Relaxed point defects in KIn2Sc3Se6 (C2/m)

Each is one defect in a periodic cell, named by the atoms that it adds and removes. Nearby atoms may have rearranged, and its site needn't be the most stable one. Unless it was free, the lattice is the bulk crystal's, which may come from another functional.

Se in place of one K atom (In8K3Sc12Se25, charge -2, atomic moments summing to 0.7 μB), relaxed in r2SCAN+rVV10:
48
Lattice="5.6554 -5.8796 -7.5745 5.6554 5.8796 -7.5745 7.926 -5.8796 7.5723" pbc="T T T"
Se 12.458 -1.96 -12.595
Sc 10.174 -1.975 -11.209
Se 7.846 -2.016 -9.852
Se 7.846 2.031 -9.862
Se 11.263 -3.956 -9.763
Se 11.326 0.003 -9.65
In 16.25 -4.167 -7.568
In 5.678 -2.734 -7.583
In 12.462 -2.032 -7.583
K 8.847 0.028 -7.584
In 8.74 -4.102 -7.532
Se 13.637 -3.957 -5.393
Se 10.103 -2.022 -5.401
Se 10.108 2.022 -5.381
Se 10.096 -5.886 -5.313
Se 6.784 -0.001 -5.248
Se 17.006 -5.876 -5.084
Se 6.813 -3.942 -5.039
Sc 11.286 0.002 -3.998
Sc 11.327 -7.818 -3.875
Sc 11.317 -3.952 -3.882
Sc 14.73 -1.975 -3.949
Sc 14.684 -5.876 -3.757
Sc 4.558 0.005 -3.824
Sc 7.915 -1.941 -3.707
Sc 7.928 1.928 -3.703
Sc 7.958 -5.885 -3.585
Sc 4.521 -3.897 -3.641
Se 12.439 -1.959 -2.559
Se 2.237 0.013 -2.5
Se 12.459 -5.876 -2.333
Se 9.149 -0.008 -2.271
Se 9.141 -7.903 -2.189
Se 9.138 -3.86 -2.198
Se 5.609 -1.922 -2.205
K 10.395 -5.876 0
In 6.784 -3.827 -0.003
In 13.569 -3.304 -0.003
In 10.638 -1.69 -0.044
In 2.846 -1.623 -0.01
Se 13.552 -0.069 -0.003
K 6.793 -0.016 -0.004
Se 7.918 -5.875 2.068
Se 7.98 -1.921 2.196
Se 11.403 -7.899 2.266
Se 11.398 -3.852 2.276
Sc 9.065 -3.896 3.633
Se 6.779 -3.938 5.025

Se in place of one Sc atom (In8K4Sc11Se25, charge -1), relaxed in r2SCAN+rVV10:
48
Lattice="5.6554 -5.8796 -7.5745 5.6554 5.8796 -7.5745 7.926 -5.8796 7.5723" pbc="T T T"
Sc 10.115 -1.979 -11.486
Se 11.254 -3.919 -9.941
Se 7.894 -1.984 -9.909
Se 11.313 -0.12 -9.876
Se 7.913 1.957 -9.808
In 15.83 -4.011 -7.664
K 5.683 -5.852 -7.594
K 12.435 -5.818 -7.624
In 9.068 -3.908 -7.626
In 12.446 -1.951 -7.645
K 9.008 -0.038 -7.581
In 5.625 -1.988 -7.503
In 5.587 1.955 -7.464
Se 10.191 1.972 -5.375
Se 6.777 3.924 -5.356
Se 10.162 -5.867 -5.325
Se 16.987 -5.762 -5.259
Se 6.793 -3.913 -5.261
Se 13.597 -3.909 -5.293
Se 10.172 -1.984 -5.302
Se 6.702 -0.073 -5.244
Sc 7.893 1.967 -3.876
Sc 11.295 -7.85 -3.822
Sc 7.933 -5.89 -3.808
Sc 14.694 -5.864 -3.777
Sc 11.33 -3.922 -3.788
Se 4.471 -0.017 -3.823
Sc 11.309 -0.007 -3.819
Sc 4.584 -3.917 -3.651
Sc 7.937 -2.024 -3.706
Sc 14.697 -1.985 -3.737
Se 2.311 0.053 -2.368
Se 9.03 0.074 -2.384
Se 12.446 -9.795 -2.318
Se 9.028 -7.87 -2.312
Se 12.456 -5.908 -2.281
Se 9.125 -3.949 -2.267
Se 12.419 -1.972 -2.245
Se 5.854 -2.294 -1.951
In 6.924 -4.14 -0.165
In 3.451 -1.963 -0.109
K 10.191 -5.951 0.021
In 10.069 -1.676 0.191
Se 11.11 -3.561 1.906
Se 7.848 -1.935 2.239
Se 7.931 -5.964 2.328
Se 11.368 -7.848 2.358
Sc 9.028 -3.872 3.671

Se in place of one Sc atom (In8K4Sc11Se25, charge -3), loosely relaxed in r2SCAN+rVV10:
48
Lattice="5.6554 -5.8796 -7.5745 5.6554 5.8796 -7.5745 7.926 -5.8796 7.5723" pbc="T T T"
Se 10.022 0.552 -11.466
Sc 10.185 -1.995 -11.348
Se 11.382 -3.921 -9.929
Se 7.929 -1.995 -9.768
Se 7.654 2.099 -9.574
Se 11.633 -0.043 -9.437
In 12.528 -2.117 -7.663
K 5.67 -5.834 -7.55
K 9.059 0.05 -7.599
K 12.539 -5.827 -7.547
In 15.733 -3.682 -7.468
In 9.196 -3.878 -7.371
In 5.557 -1.961 -7.346
Se 16.553 -5.985 -5.894
Se 7.028 -3.829 -5.503
Se 6.758 0.024 -5.375
Se 10.235 2.015 -5.352
Se 6.781 3.912 -5.354
Se 10.22 -5.859 -5.293
Se 10.265 -1.897 -5.325
Se 13.623 -3.886 -5.169
Sc 7.865 -5.838 -3.868
Sc 7.914 -1.932 -3.855
Sc 7.945 2 -3.866
Sc 11.346 -7.81 -3.781
Sc 11.346 -3.899 -3.793
Sc 4.529 -0.077 -3.795
Sc 11.317 0.077 -3.797
Sc 14.914 -5.816 -3.723
Sc 14.733 -1.927 -3.717
Se 9.052 -7.801 -2.401
Se 9.056 -3.9 -2.41
Se 12.475 -5.858 -2.279
Se 5.747 -1.928 -2.291
Se 12.363 -1.886 -2.25
Se 9.079 0.051 -2.305
Se 12.408 -9.755 -2.225
Se 2.305 0.035 -2.216
In 3.519 -1.936 -0.295
In 13.425 -3.85 -0.156
In 6.883 -3.759 -0.063
In 10.071 -2.17 -0.108
K 10.133 -5.835 -0.019
Se 11.249 -7.819 2.297
Se 7.906 -5.83 2.303
Se 11.269 -3.906 2.364
Se 7.949 -1.915 2.402
Sc 9.032 -3.874 3.852

Se in place of one Sc atom (In8K4Sc11Se25, charge -5), relaxed in r2SCAN+rVV10:
48
Lattice="5.6554 -5.8796 -7.5745 5.6554 5.8796 -7.5745 7.926 -5.8796 7.5723" pbc="T T T"
Sc 10.248 -2.043 -11.401
Se 11.426 -3.861 -9.866
Se 11.418 0.007 -9.877
Se 8.046 -2.056 -9.809
Se 8.032 2.083 -9.817
In 12.488 -2.031 -7.877
In 9.076 -4.007 -7.796
K 12.447 -5.879 -7.563
K 9.205 0.016 -7.598
In 15.652 -4.306 -7.476
In 5.728 -2.066 -7.515
In 5.739 1.984 -7.453
K 18.661 -5.973 -7.306
Se 6.868 -0.008 -5.474
Se 6.858 -3.992 -5.349
Se 10.27 -2 -5.322
Se 10.27 2.004 -5.317
Se 6.869 3.965 -5.339
Se 10.26 -5.889 -5.231
Se 13.642 -3.903 -5.161
Se 16.895 -5.873 -4.951
Se 3.361 -0.033 -4.141
Sc 4.563 -3.803 -3.866
Sc 7.91 -1.941 -3.938
Sc 7.91 1.917 -3.928
Sc 8.033 -5.896 -3.78
Sc 11.371 -3.871 -3.762
Sc 11.342 0.003 -3.797
Sc 11.368 -7.899 -3.735
Sc 14.676 -5.867 -3.62
Se 8.975 -0.011 -2.514
Se 9.098 -7.883 -2.264
Se 9.101 -3.9 -2.296
Se 5.785 -2.032 -2.287
Se 12.416 -1.958 -2.256
Se 12.394 -9.816 -2.22
Se 12.474 -5.878 -2.138
Se 1.704 0.045 -1.528
In 6.867 -3.829 -0.278
In 3.426 -1.833 -0.279
K 10.216 -5.874 0.147
In 9.896 -1.704 0.068
Se 11.298 -8.42 1.691
Se 11.314 -3.335 1.742
Se 7.896 -5.865 2.319
Se 7.984 -1.969 2.453
Sc 9.344 -7.592 3.825
Sc 9.394 -4.158 3.821

Se in place of one Sc atom (In8K4Sc11Se25, charge -4, atomic moments summing to 0.7 μB), relaxed in r2SCAN+rVV10:
48
Lattice="5.6554 -5.8796 -7.5745 5.6554 5.8796 -7.5745 7.926 -5.8796 7.5723" pbc="T T T"
Sc 10.233 -2.041 -11.406
Se 11.415 -3.842 -9.855
Se 11.401 -0.001 -9.9
Se 8.017 -2.039 -9.837
Se 8.015 2.041 -9.837
In 12.498 -2.013 -7.878
In 9.106 -3.937 -7.715
K 9.183 0.003 -7.6
In 15.709 -4.181 -7.475
In 5.717 -2.006 -7.485
In 5.721 1.963 -7.453
K 18.745 -5.925 -7.369
Se 6.845 -3.969 -5.36
Se 6.842 -0.008 -5.447
Se 6.849 3.953 -5.355
Se 10.244 -5.887 -5.286
Se 10.27 -1.995 -5.325
Se 10.27 1.991 -5.326
Se 13.634 -3.91 -5.198
Se 16.898 -5.878 -5.051
Sc 7.91 -1.932 -3.912
Sc 7.906 1.915 -3.911
Sc 11.375 -7.89 -3.771
Sc 8.02 -5.888 -3.808
Sc 11.374 -3.882 -3.781
Sc 4.572 -3.836 -3.842
Se 3.33 -0.03 -3.836
Sc 11.346 -0.001 -3.807
Sc 14.676 -5.879 -3.665
Sc 14.92 -1.78 -3.744
Se 8.999 -0.005 -2.487
Se 12.429 -9.804 -2.257
Se 9.101 -7.878 -2.306
Se 9.103 -3.897 -2.316
Se 5.771 -2.054 -2.27
Se 12.428 -1.969 -2.269
Se 12.466 -5.884 -2.181
Se 1.806 0.028 -1.579
In 6.863 -3.867 -0.288
In 3.445 -1.93 -0.165
K 10.151 -5.881 0.046
K 6.838 0.002 -0.018
In 10.014 -1.722 0.103
Se 11.29 -8.265 1.811
Se 11.291 -3.49 1.82
Se 7.917 -5.881 2.315
Se 7.978 -1.978 2.39
Sc 9.283 -4.108 3.826

Se in place of one In atom (In7K4Sc12Se25, charge +1), loosely relaxed in r2SCAN+rVV10:
48
Lattice="5.6554 -5.8796 -7.5745 5.6554 5.8796 -7.5745 7.926 -5.8796 7.5723" pbc="T T T"
Sc 10.198 -1.966 -11.374
Se 7.933 -1.943 -9.894
Se 11.307 0.008 -9.873
Se 7.941 1.995 -9.878
Se 11.341 -3.824 -9.811
In 12.456 -1.849 -7.725
K 12.327 -5.869 -7.574
K 5.716 -5.795 -7.613
In 8.949 -3.79 -7.554
K 8.983 -0.021 -7.573
In 5.727 1.84 -7.6
In 15.68 -4.382 -7.336
Se 13.789 -3.854 -5.527
Se 16.971 -5.831 -5.364
Se 10.141 -5.817 -5.338
Se 10.206 1.98 -5.309
Se 6.808 3.931 -5.326
Se 6.839 -3.86 -5.248
Se 10.19 -1.909 -5.245
Se 6.875 0.018 -5.183
Sc 11.314 -7.759 -3.874
Sc 7.912 -5.869 -3.793
Sc 14.743 -5.884 -3.802
Sc 4.587 -3.882 -3.756
Sc 11.256 -3.897 -3.79
Sc 14.788 -1.903 -3.785
Sc 11.368 0 -3.788
Sc 7.946 2.048 -3.78
Sc 7.913 -1.997 -3.747
Sc 4.647 0.043 -3.731
Se 12.512 -9.714 -2.418
Se 12.499 -5.813 -2.41
Se 9.068 -7.807 -2.284
Se 12.513 -1.999 -2.336
Se 2.353 0.035 -2.293
Se 9.092 -3.901 -2.238
Se 5.7 -1.978 -2.211
Se 9.224 0.198 -2.025
Se 12.06 -8.757 -0.122
K 10.309 -5.963 -0.011
In 10.265 -2.153 -0.018
In 3.38 -1.974 -0.012
In 6.79 -3.946 0.091
Se 7.981 -1.943 2.19
Se 7.951 -5.828 2.301
Se 11.43 -3.923 2.257
Se 11.433 -7.79 2.365
Sc 9.19 -3.862 3.723

K in place of one Se atom (In8K5Sc12Se23, charge +3), loosely relaxed in r2SCAN+rVV10:
48
Lattice="5.6554 -5.8796 -7.5745 5.6554 5.8796 -7.5745 7.926 -5.8796 7.5723" pbc="T T T"
Sc 10.206 -1.941 -11.445
Se 11.321 -3.941 -9.948
Se 7.977 -1.955 -9.902
Se 11.323 0.018 -9.886
Se 7.873 2.019 -9.901
In 9.033 -3.945 -8.115
In 12.455 -1.955 -8.126
K 8.979 0.159 -7.709
K 12.466 -5.837 -7.573
K 5.701 -5.88 -7.532
In 5.678 2.01 -7.492
In 15.764 -3.934 -7.44
In 5.748 -2.01 -7.337
K 10.312 -2.183 -5.525
Se 16.948 -5.856 -5.352
Se 6.839 -0.09 -5.282
Se 10.26 1.908 -5.269
Se 6.837 3.909 -5.296
Se 10.247 -5.832 -5.206
Se 6.841 -3.855 -5.234
Se 13.457 -3.905 -5.222
Sc 4.465 -0.008 -3.875
Sc 11.362 -7.841 -3.78
Sc 7.949 -5.854 -3.791
Sc 14.754 -5.871 -3.806
Sc 4.458 -3.918 -3.816
Sc 14.64 -1.976 -3.813
Sc 7.968 1.931 -3.832
Sc 7.555 -1.98 -3.516
Sc 11.505 0.292 -3.501
Sc 11.513 -4.262 -3.427
Se 9.106 -3.834 -2.365
Se 9.106 -0.097 -2.412
Se 9.031 -7.875 -2.27
Se 12.374 -1.968 -2.312
Se 2.273 0.031 -2.296
Se 5.438 -1.958 -2.17
Se 12.543 -9.64 -2.124
Se 12.596 -6.069 -2.078
K 10.08 -5.865 0.016
In 10.159 -1.945 -0.041
In 3.353 -1.898 0.127
In 6.824 -3.919 0.155
Se 11.28 -7.864 2.204
Se 11.328 -3.908 2.211
Se 7.804 -5.876 2.328
Se 7.922 -1.954 2.272
Sc 9.093 -3.865 3.737

K in place of one Sc atom (In8K5Sc11Se24, charge -2), relaxed in r2SCAN+rVV10:
48
Lattice="5.6554 -5.8796 -7.5745 5.6554 5.8796 -7.5745 7.926 -5.8796 7.5723" pbc="T T T"
Sc 10.189 -2.012 -11.374
Se 11.365 -3.924 -9.934
Se 7.933 -1.996 -9.796
Se 11.494 -0.218 -9.729
Se 7.676 1.98 -9.669
In 12.517 -2.056 -7.766
K 19.2 -5.879 -7.563
K 9.097 0.002 -7.602
K 12.568 -5.754 -7.539
In 9.181 -3.918 -7.46
In 5.592 -1.971 -7.424
In 15.853 -3.849 -7.322
Se 7.043 -3.903 -5.498
Se 16.799 -6.1 -5.435
Se 6.762 0 -5.383
Se 6.787 3.885 -5.372
Se 10.241 -5.91 -5.322
Se 10.263 -1.942 -5.327
Se 10.209 1.97 -5.342
Se 13.621 -3.922 -5.195
Sc 7.953 -5.923 -3.87
Sc 7.955 -1.938 -3.858
Sc 7.963 1.952 -3.858
Sc 11.322 -7.876 -3.792
K 4.532 -3.961 -3.793
Sc 11.32 -3.916 -3.795
Sc 4.53 -0.003 -3.797
Sc 11.323 0.027 -3.796
Sc 14.685 -5.919 -3.719
Sc 14.678 -1.936 -3.73
Se 9.019 -3.925 -2.398
Se 9.084 -7.876 -2.335
Se 12.399 -5.908 -2.262
Se 12.372 -1.943 -2.253
Se 9.099 0.022 -2.317
Se 12.43 -9.79 -2.247
Se 5.814 -1.777 -2.196
Se 2.297 0.005 -2.211
In 6.795 -3.849 -0.251
In 3.462 -1.968 -0.176
K 10.069 -5.76 -0.054
In 13.468 -3.916 -0.125
In 10.106 -2.043 0.154
Se 11.167 -7.655 2.187
Se 7.888 -5.86 2.297
Se 11.27 -3.923 2.337
Se 7.9 -1.99 2.319
Sc 9.015 -3.927 3.836

Sc in place of one Se atom (In8K4Sc13Se23, charge +1), loosely relaxed in r2SCAN+rVV10:
48
Lattice="5.6554 -5.8796 -7.5745 5.6554 5.8796 -7.5745 7.926 -5.8796 7.5723" pbc="T T T"
Sc 10.115 -1.988 -11.506
Se 11.241 -3.939 -9.999
Se 11.268 0.002 -9.954
Se 7.97 -1.997 -9.888
Se 7.942 1.957 -9.876
In 12.125 -2.043 -8.359
K 12.231 -5.806 -7.591
In 15.765 -3.927 -7.567
In 5.829 -2.031 -7.605
K 9.071 0.018 -7.59
In 5.613 1.961 -7.498
In 9.587 -3.078 -6.065
Sc 12.041 -2.035 -5.519
Se 16.938 -5.874 -5.388
Se 6.908 -3.909 -5.384
Se 6.748 -0.023 -5.372
Se 6.764 3.905 -5.367
Se 10.088 -5.992 -5.284
Se 13.609 -4.011 -5.284
Se 10.142 1.998 -5.297
Sc 4.502 -3.912 -3.889
Sc 4.476 -0.028 -3.893
Sc 7.865 1.954 -3.884
Sc 11.321 -7.846 -3.798
Sc 14.743 -5.956 -3.767
Sc 7.894 -5.931 -3.818
Sc 14.825 -1.956 -3.734
Sc 7.839 -1.946 -3.726
Sc 11.188 -4.205 -3.577
Sc 11.198 0.251 -3.629
Se 12.35 -1.979 -2.594
Se 8.953 -7.901 -2.288
Se 5.583 -1.988 -2.34
Se 2.291 0.012 -2.305
Se 8.958 0.005 -2.264
Se 12.44 -9.725 -2.209
Se 12.501 -6.002 -2.181
Se 8.929 -3.934 -2.211
In 3.325 -1.905 -0.137
K 13.595 -0.038 -0.084
K 10.064 -5.979 -0.018
In 6.716 -3.907 0.034
In 10.148 -1.974 -0.045
Se 11.32 -7.883 2.185
Se 11.248 -3.948 2.164
Se 7.908 -1.968 2.233
Se 7.846 -5.789 2.291
Sc 9.058 -3.871 3.796

Sc in place of one Se atom (In8K4Sc13Se23, charge +3, atomic moments summing to 1.2 μB), loosely relaxed in r2SCAN+rVV10:
48
Lattice="5.6554 -5.8796 -7.5745 5.6554 5.8796 -7.5745 7.926 -5.8796 7.5723" pbc="T T T"
Sc 10.182 -1.936 -11.465
Se 11.317 -3.931 -9.923
Se 7.943 -1.944 -9.887
Se 11.301 0.036 -9.882
Se 7.889 2.022 -9.855
In 8.974 -3.822 -8.191
In 12.373 -1.842 -8.183
In 15.798 -3.938 -7.587
K 9.066 0.024 -7.559
K 5.679 -5.818 -7.508
In 5.702 2.02 -7.494
In 5.682 -1.996 -7.38
Sc 10.873 -3.207 -5.927
Se 16.916 -5.833 -5.315
Se 6.856 -3.856 -5.275
Se 6.783 -0.02 -5.316
Se 10.218 2.027 -5.266
Se 6.83 3.956 -5.294
Se 10.251 -5.73 -5.174
Se 13.4 -3.867 -5.196
Sc 4.495 -0.007 -3.874
Sc 7.909 -5.802 -3.78
Sc 14.699 -5.845 -3.755
Sc 4.467 -3.873 -3.824
Sc 14.636 -1.939 -3.766
Sc 7.951 1.968 -3.843
Sc 11.359 -7.819 -3.731
Sc 7.797 -1.943 -3.691
Sc 11.349 0.127 -3.705
Sc 11.39 -4.07 -3.227
Se 9.078 -0.009 -2.359
Se 5.585 -1.949 -2.293
Se 12.435 -9.762 -2.22
Se 8.974 -7.826 -2.226
Se 8.976 -3.846 -2.19
Se 12.434 -1.876 -2.187
Se 2.289 0.071 -2.239
Se 12.579 -6.035 -2.058
In 3.377 -1.937 0
In 10.182 -1.91 0.049
K 6.873 -0.094 -0.049
K 10.121 -5.88 0.054
In 6.788 -3.889 0.135
Se 11.262 -7.849 2.246
Se 11.295 -3.888 2.229
Se 7.828 -5.889 2.284
Se 7.901 -1.937 2.32
Sc 9.04 -3.887 3.752

Sc in place of one Se atom (In8K4Sc13Se23, charge +5), loosely relaxed in r2SCAN+rVV10:
48
Lattice="5.6554 -5.8796 -7.5745 5.6554 5.8796 -7.5745 7.926 -5.8796 7.5723" pbc="T T T"
Sc 10.158 -1.962 -11.456
Se 11.28 -3.951 -9.916
Se 11.289 0.039 -9.903
Se 7.973 -1.983 -9.802
Se 7.884 1.974 -9.802
In 12.303 -1.955 -8.438
In 9.129 -3.791 -7.706
In 15.781 -3.947 -7.6
K 9.052 0.009 -7.572
In 5.689 -1.987 -7.391
In 5.597 1.998 -7.374
Sc 12.178 -2.012 -5.545
Se 16.909 -5.877 -5.32
Se 10.191 -5.847 -5.266
Se 13.604 -3.988 -5.266
Se 6.779 -3.882 -5.34
Se 6.742 -0.025 -5.337
Se 10.198 1.981 -5.307
Se 6.778 3.907 -5.325
Sc 7.885 -5.849 -3.859
Sc 7.903 1.947 -3.858
Sc 11.359 -7.827 -3.821
Sc 4.451 -3.917 -3.846
Sc 4.457 -0.013 -3.84
Sc 14.775 -5.948 -3.717
Sc 7.646 -1.969 -3.681
Sc 14.86 -1.951 -3.661
Sc 11.305 0.445 -3.534
Sc 11.277 -4.362 -3.431
Se 12.139 -1.959 -2.814
Se 9.02 -0.032 -2.369
Se 8.97 -7.863 -2.282
Se 8.975 -3.872 -2.315
Se 5.524 -1.981 -2.258
Se 2.279 0.067 -2.177
Se 12.494 -9.622 -2.131
Se 12.547 -6.068 -2.132
In 6.76 -3.865 -0.083
K 10.1 -5.902 -0.005
In 3.312 -1.961 -0.003
K 13.476 -0.105 -0.038
K 6.771 -0.022 -0.021
In 10.156 -1.975 0.104
Se 11.261 -7.848 2.251
Se 7.873 -5.803 2.3
Se 11.267 -3.929 2.254
Se 7.964 -1.967 2.289
Sc 9.105 -3.829 3.837

Sc in place of one Se atom (In8K4Sc13Se23, charge -1), loosely relaxed in r2SCAN+rVV10:
48
Lattice="5.6554 -5.8796 -7.5745 5.6554 5.8796 -7.5745 7.926 -5.8796 7.5723" pbc="T T T"
Sc 10.164 -1.92 -11.38
Se 11.233 -3.881 -9.851
Se 7.894 -1.952 -9.896
Se 7.888 2.037 -9.948
Se 11.167 0.097 -9.804
In 12.344 -2.046 -7.657
K 8.973 0.063 -7.578
In 5.694 2.01 -7.601
K 5.917 -5.855 -7.535
In 15.824 -3.822 -7.472
In 9.557 -4.77 -6.033
Sc 9.322 -7.455 -5.495
Se 16.965 -5.807 -5.423
Se 10.153 -2.009 -5.397
Se 13.524 -3.913 -5.345
Se 6.752 -3.712 -5.33
Se 6.787 0.082 -5.332
Se 10.269 1.926 -5.213
Se 6.746 3.979 -5.222
Sc 4.492 -3.865 -3.884
Sc 14.694 -1.933 -3.927
Sc 4.546 0.084 -3.885
Sc 14.75 -5.883 -3.85
Sc 7.948 -1.845 -3.805
Sc 11.33 -0.026 -3.791
Sc 7.69 -5.618 -3.658
Sc 11.331 -3.857 -3.716
Sc 7.834 1.946 -3.726
Sc 11.587 -8.01 -3.577
Se 9.116 -7.651 -2.624
Se 2.288 0.028 -2.427
Se 12.507 -5.83 -2.284
Se 12.481 -1.952 -2.257
Se 5.651 -1.91 -2.349
Se 12.586 -9.909 -2.174
Se 9.021 -3.773 -2.217
Se 9.092 0.055 -2.247
In 3.428 -1.753 -0.754
In 13.685 -7.841 -0.152
K 10.148 -5.895 -0.088
In 10.208 -1.895 -0.073
In 6.741 -3.898 0.025
K 6.773 0.004 -0.034
Se 11.326 -7.789 2.189
Se 7.879 -5.853 2.19
Se 11.33 -3.848 2.16
Se 7.94 -1.942 2.222
Sc 9.097 -3.89 3.692

Sc in place of one Se atom (In8K4Sc13Se23, charge +2, atomic moments summing to 0.7 μB), relaxed in r2SCAN+rVV10:
48
Lattice="5.6554 -5.8796 -7.5745 5.6554 5.8796 -7.5745 7.926 -5.8796 7.5723" pbc="T T T"
Sc 10.124 -1.978 -11.493
Se 11.248 -3.956 -9.99
Se 7.966 -1.995 -9.878
Se 11.266 0.023 -9.948
Se 7.92 1.96 -9.876
In 12.235 -2.016 -8.418
In 15.77 -3.934 -7.552
In 5.801 -2.008 -7.615
K 9.089 -0.002 -7.59
In 5.628 1.964 -7.492
In 9.427 -3.336 -6.294
Sc 11.929 -1.993 -5.533
Se 16.922 -5.856 -5.377
Se 6.865 -3.911 -5.37
Se 6.785 -0.05 -5.371
Se 6.775 3.906 -5.365
Se 10.123 -5.902 -5.274
Se 13.546 -3.983 -5.277
Se 10.161 2.014 -5.297
Sc 4.464 -3.898 -3.874
Sc 4.485 -0.057 -3.887
Sc 7.871 1.937 -3.883
Sc 11.344 -7.847 -3.796
Sc 14.731 -5.953 -3.764
Sc 7.877 -5.917 -3.818
Sc 14.797 -1.949 -3.754
Sc 7.842 -1.964 -3.707
Sc 11.222 0.282 -3.61
Sc 11.208 -4.172 -3.51
Se 12.336 -1.952 -2.555
Se 8.973 -7.893 -2.306
Se 5.598 -2.004 -2.331
Se 2.299 0.01 -2.308
Se 8.976 -0.004 -2.279
Se 12.464 -9.684 -2.188
Se 12.505 -5.996 -2.169
Se 8.923 -3.935 -2.209
In 3.329 -1.895 -0.163
K 13.589 -0.03 -0.082
K 10.083 -5.971 -0.01
In 6.728 -3.891 0.035
In 10.154 -1.971 -0.015
K 6.637 0.023 -0.036
Se 11.305 -7.887 2.185
Se 11.274 -3.951 2.195
Se 7.907 -1.97 2.249
Se 7.862 -5.814 2.287
Sc 9.063 -3.879 3.808

Sc in place of one Se atom (In8K4Sc13Se23, charge +4, atomic moments summing to 0.6 μB), loosely relaxed in r2SCAN+rVV10:
48
Lattice="5.6554 -5.8796 -7.5745 5.6554 5.8796 -7.5745 7.926 -5.8796 7.5723" pbc="T T T"
Sc 10.149 -1.952 -11.452
Se 11.272 -3.951 -9.922
Se 11.3 0.053 -9.914
Se 7.968 -1.988 -9.806
Se 7.909 1.971 -9.81
In 12.333 -1.946 -8.435
In 9.139 -3.761 -7.712
In 15.778 -3.94 -7.593
K 9.077 0 -7.545
In 5.678 -2.03 -7.414
In 5.608 1.997 -7.407
Sc 12.042 -1.945 -5.533
Se 6.731 -0.014 -5.356
Se 16.903 -5.857 -5.326
Se 6.798 -3.903 -5.345
Se 10.17 2.047 -5.324
Se 6.779 3.918 -5.334
Se 10.205 -5.847 -5.25
Se 13.553 -3.985 -5.22
Sc 7.91 -5.847 -3.856
Sc 4.465 -3.897 -3.853
Sc 7.901 1.949 -3.867
Sc 11.365 -7.853 -3.811
Sc 4.462 -0.029 -3.847
Sc 14.767 -5.94 -3.714
Sc 7.685 -1.954 -3.717
Sc 14.813 -1.955 -3.665
Sc 11.221 0.335 -3.623
Sc 11.349 -4.344 -3.433
Se 12.235 -1.971 -2.669
Se 8.984 -7.865 -2.286
Se 9.005 -3.857 -2.336
Se 5.558 -1.981 -2.269
Se 8.979 -0.028 -2.342
Se 12.468 -9.689 -2.177
Se 2.298 0.066 -2.18
Se 12.547 -6.083 -2.099
In 6.774 -3.86 -0.05
K 13.48 -0.095 -0.054
K 10.088 -5.895 0
In 3.337 -1.94 0.011
K 6.765 -0.016 -0.004
In 10.147 -1.972 0.065
Se 11.249 -7.854 2.248
Se 7.889 -5.821 2.308
Se 11.269 -3.928 2.263
Se 7.954 -1.971 2.299
Sc 9.069 -3.854 3.849

Sc in place of one K atom (In8K3Sc13Se24, charge +2), relaxed in r2SCAN+rVV10:
48
Lattice="5.6554 -5.8796 -7.5745 5.6554 5.8796 -7.5745 7.926 -5.8796 7.5723" pbc="T T T"
Sc 11.307 -0.004 -15.128
Sc 10.177 -1.964 -11.502
Se 11.321 0.002 -10.051
Se 11.354 -3.836 -9.949
Se 7.966 -1.901 -9.915
Se 7.964 1.903 -9.911
In 9.183 -3.803 -7.616
In 12.44 -1.922 -7.58
K 9.151 -0.002 -7.578
In 15.724 -3.798 -7.55
Se 17.065 -5.882 -5.705
Se 6.726 -4.01 -5.692
Se 6.726 4.008 -5.696
Se 10.19 -5.883 -5.353
Se 6.815 0.001 -5.264
Se 13.539 -3.834 -5.212
Se 10.281 -1.921 -5.189
Se 10.281 1.92 -5.192
Sc 7.885 -5.884 -3.976
Sc 4.516 -3.913 -3.926
Sc 11.259 -7.813 -3.772
Sc 14.626 -5.876 -3.811
Sc 11.257 -3.953 -3.777
Sc 7.984 -1.924 -3.807
Sc 4.604 -0.003 -3.765
Sc 7.983 1.928 -3.811
Sc 14.726 -1.965 -3.657
Sc 11.363 0.001 -3.602
Se 8.963 -7.804 -2.389
Se 8.962 -3.958 -2.394
Se 5.702 -2.048 -2.37
Se 12.423 -5.88 -2.314
Se 9.053 0.004 -2.227
Se 12.517 -9.884 -1.887
Se 12.518 -1.876 -1.891
Se 2.189 0.001 -1.89
In 13.587 -7.666 -0.012
K 10.088 -5.88 -0.002
In 13.584 -4.093 -0.008
In 6.799 -3.959 0.001
In 3.521 -2.081 -0.044
In 10.062 -2.079 0.017
K 6.793 0.001 -0.003
Se 11.278 -7.783 2.328
Se 11.278 -3.977 2.329
Se 7.888 -2.041 2.366
Se 7.92 -5.882 2.466
Sc 9.067 -3.916 3.919

Sc in place of one K atom (In8K3Sc13Se24, charge +1, atomic moments summing to 0.7 μB), relaxed in r2SCAN+rVV10:
48
Lattice="5.6554 -5.8796 -7.5745 5.6554 5.8796 -7.5745 7.926 -5.8796 7.5723" pbc="T T T"
Sc 11.312 -0.001 -15.141
Sc 10.173 -1.963 -11.5
Se 11.318 0.001 -10.025
Se 11.35 -3.847 -9.934
Se 7.958 -1.909 -9.884
Se 7.958 1.904 -9.891
In 9.147 -3.828 -7.617
In 12.441 -1.929 -7.587
K 9.138 -0.002 -7.573
In 5.658 1.834 -7.576
In 15.764 -3.826 -7.545
Se 17.015 -5.881 -5.605
Se 6.739 -3.997 -5.618
Se 6.745 3.986 -5.605
Se 10.206 -5.884 -5.332
Se 6.794 0 -5.267
Se 13.543 -3.844 -5.224
Se 10.271 -1.925 -5.212
Se 10.273 1.923 -5.217
Sc 7.893 -5.882 -3.951
Sc 4.515 -3.911 -3.919
Sc 11.28 -7.84 -3.753
Sc 14.682 -5.882 -3.841
Sc 11.273 -3.933 -3.759
Sc 7.967 -1.948 -3.823
Sc 7.962 1.958 -3.83
Sc 14.728 -1.968 -3.665
Sc 4.559 0.002 -3.742
Sc 11.35 0.001 -3.63
Se 8.969 -7.805 -2.365
Se 8.97 -3.956 -2.37
Se 5.698 -2.036 -2.359
Se 12.449 -5.881 -2.315
Se 9.036 0.003 -2.25
Se 12.498 -9.866 -1.977
Se 12.504 -1.884 -1.964
Se 2.229 0.001 -1.979
In 13.586 -7.715 -0.013
K 10.104 -5.879 -0.01
In 6.8 -3.951 0.009
In 3.478 -2.053 -0.046
In 10.096 -2.053 0.028
K 6.793 -0.001 -0.004
Se 11.284 -7.784 2.307
Se 11.284 -3.97 2.301
Se 7.924 -5.881 2.442
Se 7.891 -2.034 2.351
Sc 9.071 -3.916 3.916
